Relaxed surfaces of SnNbP3O12 (R3c)

Miller indices refer to the conventional cell with roughly a = 8.8 Å, c = 22.7 Å. A slab's termination, or an adsorbate's site, needn't be the most stable one. Unless it was free, the lattice is the bulk crystal's, which may come from another functional.

A (01-12) slab (4 Nb, 48 O, 12 P and 4 Sn atoms), relaxed in r2SCAN with the first 28 atoms held:
68
Lattice="8.6769 0 0 0 9.0136 0 0 0 27.12" pbc="T T F"
O 1.582 3.174 11.307
O 2.757 7.681 11.307
O 3.305 1.383 11.351
O 1.034 5.89 11.351
Nb 0 4.301 11.776
Nb 4.338 8.807 11.776
O 5.926 0.85 12.148
O 7.09 5.357 12.148
P 7.46 1.086 12.213
O 7.681 2.61 12.151
P 5.555 5.593 12.213
O 5.334 7.117 12.151
O 7.996 0.478 13.483
O 5.019 4.984 13.483
O 0.554 4.362 13.637
O 3.785 8.868 13.637
O 2.729 4.09 14.821
O 1.609 8.597 14.821
O 1.08 2.292 14.927
P 1.254 3.795 14.903
O 3.258 6.799 14.927
P 3.085 8.301 14.903
Sn 0 0.65 15.361
Sn 4.338 5.157 15.361
O 7.034 1.75 15.737
O 5.981 6.257 15.737
O 5.267 3.435 15.8
O 7.748 7.942 15.8
O 8.224 4.045 7.491
O 4.791 8.552 7.491
P 7.47 3.476 8.598
O 5.916 3.676 8.6
P 5.545 7.983 8.598
O 7.1 8.183 8.6
O 7.55 1.92 8.78
O 5.465 6.426 8.78
Sn 8.572 0.304 9.238
Sn 4.443 4.811 9.238
O 1.607 1.372 9.49
O 3.345 3.119 9.483
O 2.731 5.879 9.49
O 0.993 7.626 9.483
O 8.006 4.067 10.003
O 5.01 8.574 10.003
P 2.449 2.279 10.384
P 1.889 6.786 10.384
O 8.162 0.29 11.143
O 4.853 4.797 11.143
O 3.754 0.06 16.081
O 0.584 4.567 16.081
P 6.213 2.627 16.665
P 6.802 7.134 16.665
O 0.614 0.779 17.304
O 3.725 5.285 17.304
O 7.126 3.524 17.548
O 5.89 8.031 17.548
O 5.393 1.716 17.64
O 7.623 6.223 17.64
Nb 4.242 0.129 17.865
Nb 0.096 4.636 17.865
O 2.781 1.22 18.418
O 0.998 3.025 18.36
O 1.557 5.726 18.418
O 3.341 7.531 18.36
P 1.184 1.432 18.561
P 3.154 5.938 18.561
O 0.685 1.001 19.858
O 3.653 5.508 19.858

A (11-20) slab (6 Nb, 72 O, 18 P and 6 Sn atoms), relaxed in r2SCAN with the first 44 atoms held:
102
Lattice="9.0136 0 0 0.6608 12.4939 0 0 0 28.9707" pbc="T T F"
O 7.351 2.186 11.728
O 0.85 9.274 11.734
O 5.596 0.369 11.79
O 3.76 5.699 11.756
P 1.963 1.287 12.015
P 6.469 1.287 12.617
O 1.089 0.369 12.843
O 2.844 2.186 12.904
O 8.267 5.699 12.876
O 5.357 9.274 12.898
P 3.464 5.782 13.232
P 1.086 9.338 13.269
O 1.961 5.806 13.405
O 5.559 2.23 13.452
O 2.61 9.276 13.49
O 7.281 0.432 13.557
O 9.491 10.609 13.805
O 4.031 4.516 13.932
O 4.132 6.999 13.899
O 9.394 8.171 13.923
Nb 3.97 2.654 14.485
Sn 9.334 6.24 14.485
Nb 4.301 8.901 14.485
Sn 9.664 12.487 14.485
O 9.063 1.924 15.048
O 4.362 10.762 15.039
O 3.802 0.752 15.071
O 9.161 4.362 15.166
O 7.612 6.679 15.414
O 2.28 3.029 15.481
O 5.89 8.477 15.519
O 2.292 12.053 15.566
P 0.756 3.091 15.702
P 3.795 12.029 15.739
O 5.026 3.027 16.073
O 1.42 6.616 16.128
O 3.174 8.432 16.067
O 8.597 11.946 16.095
P 6.8 7.533 16.354
P 2.293 7.533 16.956
O 0.52 3.027 17.236
O 5.927 6.616 17.181
O 7.681 8.432 17.242
O 4.09 11.946 17.214
O 2.054 7.546 6.905
O 5.109 2.871 7.301
O 8.694 12.075 7.348
P 2.742 7.973 8.12
O 3.646 9.112 8.335
P 5.24 3.035 8.735
P 8.24 11.995 8.722
O 3.246 6.655 8.908
O 6.702 12.081 8.946
O 6.827 2.927 9.18
O 1.34 8.408 9.162
O 4.826 4.371 9.386
O 8.69 10.673 9.484
O 8.239 0.692 9.614
O 4.546 1.96 9.654
Sn 4.712 6.213 10.119
Sn 4.554 0.029 10.176
Nb 8.336 2.527 10.179
Nb 8.954 8.885 10.154
O 8.529 4.454 10.7
O 8.661 6.962 10.68
O 4.777 8.121 10.79
O 4.965 10.614 10.801
O 7.045 9.158 11.002
O 2.794 0.392 11.087
O 1.067 2.186 11.12
O 6.477 5.85 11.109
P 5.562 9.303 11.32
P 7.981 5.759 11.365
P 8.311 12.006 17.606
P 5.232 3.057 17.651
O 3.125 6.639 17.884
O 1.398 8.433 17.85
O 6.808 12.097 17.862
O 6.715 2.911 17.969
O 4.447 1.874 18.181
O 4.634 4.367 18.17
O 8.33 0.715 18.29
O 8.86 10.701 18.271
Nb 8.624 2.638 18.817
Sn 4.884 6.276 18.795
Nb 8.666 8.774 18.792
Sn 5.043 12.46 18.852
O 4.877 8.207 19.317
O 8.569 6.939 19.356
O 8.36 4.426 19.487
O 5.157 10.618 19.585
O 1.01 2.161 19.809
O 7.157 9.174 19.791
O 6.371 5.834 20.025
O 2.916 0.408 20.063
P 7.91 5.748 20.249
P 5.571 9.282 20.236
O 3.316 2.865 20.636
P 2.412 1.726 20.851
O 8.364 5.828 21.623
O 5.439 9.118 21.669
O 1.724 1.299 22.066

A (10-14) slab (6 Nb, 72 O, 18 P and 6 Sn atoms), relaxed in r2SCAN with the first 34 atoms held:
102
Lattice="8.6769 0 0 0 12.5113 0 0 0 27.6889" pbc="T T F"
Nb 4.338 2.622 11.891
O 4.892 4.484 11.928
Nb 4.338 8.878 11.891
O 3.785 10.74 11.928
O 3.752 0.714 11.958
O 4.925 6.97 11.958
O 7.068 5.652 12.261
O 1.609 11.907 12.261
P 5.592 5.718 12.561
P 3.085 11.974 12.561
O 7.748 0.34 12.967
O 5.92 2.095 12.991
O 0.929 6.596 12.967
O 2.757 8.35 12.991
O 3.343 2.908 13.599
O 5.334 9.163 13.599
P 6.809 1.15 13.823
P 1.868 7.406 13.823
O 5.419 5.663 14.063
O 3.258 11.919 14.063
O 5.981 0.188 14.647
O 2.696 6.444 14.647
O 7.643 2.044 14.782
O 1.034 8.3 14.782
P 3.122 2.889 15.123
P 5.555 9.145 15.123
O 1.587 2.812 15.356
O 7.09 9.068 15.356
Sn 4.338 6.01 15.725
Sn 4.338 12.266 15.725
O 3.776 1.686 15.767
O 3.658 4.125 15.798
O 4.901 7.942 15.767
O 5.019 10.381 15.798
O 0.24 1.122 7.217
O 8.407 4.736 7.197
O 8.437 7.378 7.217
O 0.27 10.992 7.197
O 6.258 6.083 7.293
O 2.419 12.339 7.293
Nb 8.57 2.912 7.806
P 7.623 6.055 7.792
Nb 0.107 9.168 7.806
P 1.054 12.311 7.792
O 5.592 0.755 8.1
O 3.085 7.01 8.1
O 7.143 2.606 8.842
O 1.534 8.862 8.842
O 1.189 3.126 9.093
O 7.488 9.381 9.093
P 6.112 1.341 9.324
O 7.894 6.027 9.293
P 2.565 7.597 9.324
O 0.783 12.283 9.293
O 5.172 2.208 10.187
O 3.504 8.463 10.187
O 6.961 0.498 10.253
O 1.716 6.753 10.253
P 1.266 3.157 10.697
P 7.41 9.413 10.697
O 2.752 3.241 10.912
O 5.925 9.497 10.912
Sn 8.675 0.012 11.236
O 0.657 1.9 11.223
O 0.497 4.336 11.185
Sn 0.002 6.268 11.236
O 8.02 8.155 11.223
O 8.18 10.592 11.185
O 0.689 0.408 16.363
O 7.988 6.664 16.363
Nb 0.009 2.309 16.491
O 8.07 4.146 16.525
Nb 8.668 8.564 16.491
O 0.607 10.401 16.525
O 5.914 5.256 16.641
O 2.763 11.512 16.641
P 7.354 5.428 17.027
P 1.323 11.684 17.027
O 7.044 1.593 17.356
O 1.633 7.849 17.356
O 5.011 0.151 17.576
O 3.666 6.407 17.576
O 1.336 5.404 17.843
O 7.341 11.66 17.843
P 6.417 0.364 18.077
P 2.259 6.62 18.077
O 0.758 2.464 18.22
O 7.919 8.72 18.22
O 7.381 5.532 18.558
O 1.296 11.788 18.558
O 6.521 0.51 19.622
O 2.156 6.766 19.622
Sn 0.354 5.717 19.667
Sn 8.323 11.973 19.667
P 1.083 2.517 19.801
P 7.594 8.773 19.801
O 2.52 2.603 20.042
O 6.157 8.858 20.042
O 0.285 3.82 20.309
O 8.392 10.076 20.309
O 0.356 1.253 20.386
O 8.321 7.509 20.386

A (11-23) slab (6 Nb, 72 O, 18 P and 6 Sn atoms), relaxed in r2SCAN with the first 37 atoms held:
102
Lattice="9.0136 0 0 4.1764 14.4369 0 0 0 25.9365" pbc="T T F"
O 9.161 5.322 10.927
Sn 4.827 1.211 11.037
O 4.556 11.408 11.145
O 8.639 0.354 11.468
O 4.031 6.368 11.599
Nb 8.477 10.585 11.559
O 3.105 1.859 11.835
O 5.927 2.53 12.087
O 6.786 11.32 12.328
O 1.42 3.479 12.543
P 5.263 11.493 12.48
O 9.063 14.305 12.535
O 9.533 11.855 12.582
O 7.612 4.095 12.909
Sn 9.334 5.122 12.915
P 2.293 2.336 13.012
O 1.961 6.284 12.991
P 3.464 6.451 13.044
O 8.538 9.281 12.998
O 8.267 6.807 13.123
O 5.026 12.904 13.086
P 6.8 2.878 13.272
P 9.77 13.211 13.304
O 11.293 13.437 13.344
Nb 8.807 0.06 13.437
O 4.654 10.46 13.393
O 1.383 1.175 13.501
O 3.76 7.817 13.608
O 7.681 1.688 13.698
P 7.971 8.102 13.836
O 4.132 5.322 13.853
O 6.468 8.248 13.933
O 3.174 2.748 14.207
O 5.89 3.223 14.484
O 9.161 13.144 14.681
Sn 4.827 9.034 14.792
O 9.394 4.794 14.899
O 6.487 3.37 7.807
O 3.741 7.006 7.773
O 8.4 13.046 7.918
O 7.508 8.302 8.229
O 10.053 9.155 8.225
O 9.025 4.923 8.454
O 5.806 10.147 8.625
Nb 8.269 3.124 8.669
O 11.926 10.644 8.919
O 6.113 12.935 9.019
O 8.446 1.265 9.089
P 5.723 3.719 9.151
O 5.157 5.085 9.202
P 6.574 8.925 9.214
Sn 4.623 11.633 9.225
P 7.665 13.094 9.216
Nb 3.913 6.8 9.447
P 10.948 9.521 9.369
O 12.453 13.272 9.403
O 4.775 2.614 9.547
O 2.308 5.411 9.547
P 9.97 4.833 9.742
O 5.538 7.904 9.732
O 9.91 3.252 9.793
O 3.635 0.019 9.923
O 7.074 3.602 10.046
O 2.753 8.348 9.96
P 7.957 0.14 10.096
O 6.459 0.302 10.219
O 8.156 11.978 10.185
O 7.347 9.4 10.482
O 10.077 10.021 10.584
O 8.729 8.09 15.179
Nb 4.306 4.022 15.267
O 12.96 14.307 15.326
O 10.083 10.612 15.396
O 6.282 10.152 15.818
O 3.415 9.893 15.975
O 2.636 4.72 16.054
P 10.11 4.689 16.242
O 4.881 7.581 16.22
O 5.338 5.159 16.373
P 11.011 10.03 16.498
Sn 9.587 12.343 16.474
O 4.319 2.4 16.632
P 8.109 0.091 16.737
O 11.16 13.512 16.792
O 7.637 1.534 16.918
O 9.742 3.431 16.976
O 7.118 6.77 17.023
Nb 8.79 7.706 16.994
O 10.521 8.627 17.004
O 7.788 11.751 17.039
O 9.736 5.97 17.062
P 5.536 6.554 17.132
P 6.875 10.494 17.196
O 8.62 14.345 17.183
P 3.756 1.202 17.327
O 7.923 9.301 17.532
O 10.781 11.043 17.642
O 4.373 14.346 17.781
O 2.573 1.388 18.176
O 5.9 10.638 18.294
Sn 9.178 1.988 18.442
O 5.102 6.47 18.526
